Relaxed crystal structures

Ir3B2 (Fdd2), relaxed in r2SCAN:
{"group": "Fdd2", "cell": {"a": 10.112, "b": 12.085, "c": 3.888}, "sites": [["Ir", "8a", 0, 0, 0], ["Ir", "16b", 0.0063, 0.1674, 0.4934], ["B", "16b", 0.0852, 0.3304, 0.4964]]}

Sc5Ag3 (P4/mmm), relaxed in r2SCAN:
{"group": "P4/mmm", "cell": {"a": 3.394, "c": 14.721}, "sites": [["Sc", "1a", 0, 0, 0], ["Sc", "2g", 0, 0, 0.2342], ["Sc", "2h", 0.5, 0.5, 0.3826], ["Ag", "1b", 0, 0, 0.5], ["Ag", "2h", 0.5, 0.5, 0.1202]]}

Mg8In (I4/mmm), relaxed in r2SCAN:
{"group": "I4/mmm", "cell": {"a": 9.488, "c": 4.496}, "sites": [["Mg", "8h", 0.3346, 0.3346, 0], ["Mg", "8i", 0.3318, 0, 0], ["In", "2a", 0, 0, 0]]}

Mg8In (C2/m), relaxed in r2SCAN:
{"group": "C2/m", "cell": {"a": 5.493, "b": 9.468, "c": 8.004, "beta": 103.17}, "sites": [["In", "2a", 0, 0, 0], ["Mg", "4g", 0, 0.3335, 0], ["Mg", "4i", 0.7795, 0, 0.3349], ["Mg", "8j", 0.778, 0.334, 0.3337]]}

NbPd7 (I4/mmm), relaxed in r2SCAN:
{"group": "I4/mmm", "cell": {"a": 3.952, "c": 15.49}, "sites": [["Nb", "2a", 0, 0, 0], ["Pd", "2b", 0, 0, 0.5], ["Pd", "4e", 0, 0, 0.2516], ["Pd", "8g", 0, 0.5, 0.1213]]}

NbPd7 (C2/m), relaxed in r2SCAN:
{"group": "C2/m", "cell": {"a": 9.623, "b": 5.581, "c": 4.783, "beta": 109.76}, "sites": [["Nb", "2a", 0, 0, 0], ["Pd", "2b", 0, 0.5, 0], ["Pd", "4e", 0.25, 0.25, 0], ["Pd", "4h", 0, 0.2491, 0.5], ["Pd", "4i", 0.2446, 0, 0.4887]]}

NbPd7 (Cmmm), relaxed in r2SCAN:
{"group": "Cmmm", "cell": {"a": 11.099, "b": 5.576, "c": 3.907}, "sites": [["Nb", "2a", 0, 0, 0], ["Pd", "2b", 0.5, 0, 0], ["Pd", "4g", 0.2449, 0, 0], ["Pd", "8q", 0.1224, 0.2473, 0.5]]}
